Relaxed structures from a DFT study of the etch step CF4(g) → CF3 (on 1 Hf and 1 O) + F (on 2 Hf) (CF4 breaking its C-F bond) on bare monoclinic HfO2(001)

They can include metastable forms and reference structures, such as a clean host or a free molecule. Learned potentials proposed many of the starting structures, and made any amorphous part.

A slab (CF4Hf32O64), relaxed in r2SCAN+rVV10 with the first 24 atoms held:
101
Lattice="10.179 0 0 0 10.3684 0 0 0 27.5" pbc="T T F"
O 4.043 3.686 6
O 9.132 3.686 6
O 4.043 8.87 6
O 9.132 8.87 6
O 1.29 1.035 6.263
O 6.38 1.035 6.263
O 1.29 6.219 6.263
O 6.38 6.219 6.263
Hf 2.806 4.949 6.895
Hf 7.896 4.949 6.895
Hf 2.806 10.133 6.895
Hf 7.896 10.133 6.895
Hf 0.106 2.399 7.099
Hf 5.196 2.399 7.099
Hf 0.106 7.583 7.099
Hf 5.196 7.583 7.099
O 1.55 3.67 7.667
O 6.64 3.67 7.667
O 1.55 8.854 7.667
O 6.64 8.854 7.667
O 3.633 1.3 7.998
O 8.723 1.3 7.998
O 3.633 6.484 7.998
O 8.723 6.484 7.998
O 3.924 3.967 8.597
O 9.016 3.966 8.592
O 3.925 9.15 8.595
O 9.014 9.15 8.595
O 0.875 1.599 8.983
O 5.964 1.6 8.986
O 0.875 6.783 8.985
O 5.963 6.785 8.986
Hf 2.46 2.816 9.473
Hf 7.552 2.817 9.471
Hf 2.461 8.001 9.473
Hf 7.551 8.001 9.472
Hf 4.744 0.238 9.817
Hf 9.834 0.24 9.816
Hf 4.744 5.425 9.818
Hf 9.835 5.422 9.816
O 1.228 4.177 10.295
O 6.32 4.182 10.288
O 1.226 9.361 10.293
O 6.318 9.362 10.294
O 3.198 1.323 10.723
O 8.287 1.324 10.724
O 3.196 6.506 10.728
O 8.289 6.508 10.724
O 3.586 3.865 11.218
O 8.68 3.866 11.206
O 3.584 9.046 11.211
O 8.674 9.049 11.211
O 0.468 1.015 11.641
O 5.552 1.006 11.65
O 0.466 6.196 11.647
O 5.555 6.195 11.648
Hf 2.041 4.952 12.122
Hf 7.133 4.952 12.115
Hf 2.041 10.137 12.117
Hf 7.129 10.133 12.12
Hf 4.325 2.374 12.468
Hf 9.415 2.378 12.464
Hf 4.319 7.554 12.472
Hf 9.411 7.559 12.465
O 5.923 3.578 12.934
O 0.832 3.585 12.957
O 0.812 8.783 12.951
O 5.905 8.775 12.952
O 2.857 1.227 13.341
O 7.945 1.23 13.341
O 7.942 6.412 13.344
O 2.859 6.398 13.352
O 8.257 3.893 13.918
O 3.148 9.075 13.925
O 8.237 9.078 13.934
O 3.161 3.887 13.962
O 0.142 1.526 14.27
O 5.221 1.539 14.286
O 0.139 6.711 14.275
O 5.221 6.713 14.283
Hf 1.587 2.793 14.845
Hf 6.695 2.795 14.819
Hf 1.578 7.992 14.837
Hf 6.673 7.978 14.837
Hf 3.973 0.235 15.034
Hf 9.063 0.245 15.039
Hf 9.056 5.431 15.04
Hf 3.967 5.431 15.067
O 5.565 4.196 15.645
O 0.386 4.153 15.671
O 0.39 9.347 15.681
O 5.492 9.344 15.675
O 2.708 1.457 15.939
O 7.835 1.51 15.94
O 2.749 6.747 15.935
O 7.83 6.701 15.942
F 3.113 4.11 17.039
F 4.509 2.674 17.935
C 3.739 3.697 18.192
F 4.441 4.711 18.642
F 2.797 3.368 19.042

A slab (CF4Hf32O64), relaxed in r2SCAN+rVV10 with the first 24 atoms held:
101
Lattice="10.179 0 0 0 10.3684 0 0 0 27.5" pbc="T T F"
O 4.043 3.686 6
O 9.132 3.686 6
O 4.043 8.87 6
O 9.132 8.87 6
O 1.29 1.035 6.263
O 6.38 1.035 6.263
O 1.29 6.219 6.263
O 6.38 6.219 6.263
Hf 2.806 4.949 6.895
Hf 7.896 4.949 6.895
Hf 2.806 10.133 6.895
Hf 7.896 10.133 6.895
Hf 0.106 2.399 7.099
Hf 5.196 2.399 7.099
Hf 0.106 7.583 7.099
Hf 5.196 7.583 7.099
O 1.55 3.67 7.667
O 6.64 3.67 7.667
O 1.55 8.854 7.667
O 6.64 8.854 7.667
O 3.633 1.3 7.998
O 8.723 1.3 7.998
O 3.633 6.484 7.998
O 8.723 6.484 7.998
O 3.925 3.966 8.595
O 9.014 3.966 8.595
O 3.924 9.151 8.597
O 9.015 9.15 8.593
O 0.875 1.599 8.985
O 5.963 1.6 8.985
O 0.875 6.783 8.983
O 5.964 6.784 8.986
Hf 2.461 2.817 9.473
Hf 7.551 2.817 9.472
Hf 2.46 8 9.473
Hf 7.552 8.001 9.471
Hf 4.744 0.241 9.818
Hf 9.835 0.238 9.816
Hf 4.744 5.422 9.817
Hf 9.833 5.424 9.816
O 1.226 4.177 10.293
O 6.317 4.177 10.294
O 1.227 9.361 10.295
O 6.32 9.366 10.289
O 3.197 1.323 10.728
O 8.289 1.324 10.724
O 3.199 6.507 10.723
O 8.287 6.508 10.724
O 3.584 3.862 11.211
O 8.674 3.865 11.211
O 3.585 9.05 11.218
O 8.68 9.051 11.206
O 0.466 1.012 11.647
O 5.555 1.012 11.648
O 0.468 6.2 11.641
O 5.552 6.191 11.649
Hf 7.129 4.949 12.121
Hf 2.042 4.953 12.117
Hf 2.041 10.135 12.123
Hf 7.133 10.136 12.115
Hf 4.319 2.37 12.472
Hf 9.411 2.375 12.465
Hf 4.324 7.558 12.467
Hf 9.415 7.562 12.464
O 5.922 8.764 12.935
O 0.811 3.6 12.951
O 5.905 3.591 12.953
O 0.831 8.77 12.957
O 7.942 1.229 13.344
O 2.857 6.412 13.341
O 7.946 6.413 13.341
O 2.859 1.213 13.352
O 3.147 3.892 13.925
O 8.237 3.894 13.934
O 8.255 9.077 13.919
O 3.16 9.072 13.961
O 0.139 1.528 14.275
O 5.221 1.527 14.283
O 0.142 6.71 14.271
O 5.223 6.721 14.284
Hf 1.575 2.812 14.837
Hf 6.674 2.791 14.836
Hf 1.588 7.975 14.845
Hf 6.692 7.981 14.82
Hf 9.058 0.246 15.039
Hf 3.976 5.418 15.034
Hf 9.061 5.431 15.039
Hf 3.963 0.249 15.067
O 5.557 9.377 15.646
O 0.388 4.166 15.682
O 5.494 4.158 15.675
O 0.388 9.338 15.671
O 7.83 1.513 15.942
O 2.748 1.568 15.935
O 2.714 6.643 15.939
O 7.834 6.696 15.94
F 3.105 9.318 17.042
F 4.485 7.915 18.003
C 3.751 8.975 18.206
F 4.491 10 18.562
F 2.825 8.736 19.103

A slab (CF4Hf32O64), relaxed in r2SCAN+rVV10 with the first 24 atoms held:
101
Lattice="10.179 0 0 0 10.3684 0 0 0 27.5" pbc="T T F"
O 4.043 3.686 6
O 9.132 3.686 6
O 4.043 8.87 6
O 9.132 8.87 6
O 1.29 1.035 6.263
O 6.38 1.035 6.263
O 1.29 6.219 6.263
O 6.38 6.219 6.263
Hf 2.806 4.949 6.895
Hf 7.896 4.949 6.895
Hf 2.806 10.133 6.895
Hf 7.896 10.133 6.895
Hf 0.106 2.399 7.099
Hf 5.196 2.399 7.099
Hf 0.106 7.583 7.099
Hf 5.196 7.583 7.099
O 1.55 3.67 7.667
O 6.64 3.67 7.667
O 1.55 8.854 7.667
O 6.64 8.854 7.667
O 3.633 1.3 7.998
O 8.723 1.3 7.998
O 3.633 6.484 7.998
O 8.723 6.484 7.998
O 3.923 3.966 8.597
O 9.015 3.966 8.594
O 3.925 9.15 8.594
O 9.014 9.15 8.595
O 0.875 1.599 8.983
O 5.964 1.599 8.985
O 0.875 6.783 8.985
O 5.964 6.784 8.985
Hf 2.46 2.816 9.473
Hf 7.551 2.817 9.471
Hf 2.461 8.001 9.474
Hf 7.551 8.001 9.472
Hf 4.745 0.238 9.816
Hf 9.833 0.241 9.816
Hf 4.744 5.425 9.818
Hf 9.835 5.422 9.817
O 1.227 4.175 10.297
O 6.319 4.18 10.29
O 1.226 9.362 10.293
O 6.317 9.361 10.294
O 3.199 1.322 10.722
O 8.287 1.324 10.724
O 3.197 6.507 10.728
O 8.289 6.508 10.724
O 3.584 3.865 11.218
O 8.678 3.867 11.209
O 3.584 9.046 11.211
O 8.674 9.049 11.211
O 0.469 1.018 11.64
O 5.553 1.008 11.647
O 0.467 6.197 11.647
O 5.556 6.197 11.646
Hf 2.041 4.951 12.124
Hf 7.132 4.951 12.116
Hf 2.043 10.14 12.116
Hf 7.129 10.132 12.121
Hf 4.325 2.374 12.466
Hf 9.416 2.377 12.465
Hf 4.319 7.554 12.471
Hf 9.412 7.56 12.465
O 5.918 3.583 12.94
O 0.811 8.787 12.95
O 0.828 3.589 12.961
O 5.905 8.773 12.953
O 2.854 1.234 13.34
O 7.949 1.226 13.34
O 7.944 6.413 13.343
O 2.858 6.4 13.352
O 8.249 3.893 13.922
O 3.148 9.08 13.922
O 8.237 9.076 13.936
O 3.158 3.892 13.959
O 0.143 1.526 14.272
O 5.226 1.534 14.279
O 0.142 6.712 14.275
O 5.224 6.706 14.28
Hf 1.595 2.786 14.844
Hf 6.683 2.801 14.827
Hf 1.575 8.002 14.835
Hf 6.677 7.97 14.835
Hf 3.981 0.231 15.035
Hf 9.058 0.249 15.038
Hf 9.062 5.427 15.037
Hf 3.961 5.436 15.069
O 0.385 4.146 15.676
O 5.535 4.186 15.653
O 5.497 9.336 15.676
O 0.385 9.351 15.682
O 2.719 1.452 15.936
O 7.831 1.515 15.939
O 7.833 6.689 15.942
O 2.755 6.767 15.935
F 2.988 4.125 17.018
C 2.357 4.249 18.236
F 1.605 5.314 18.229
F 1.646 3.166 18.422
F 3.299 4.35 19.146
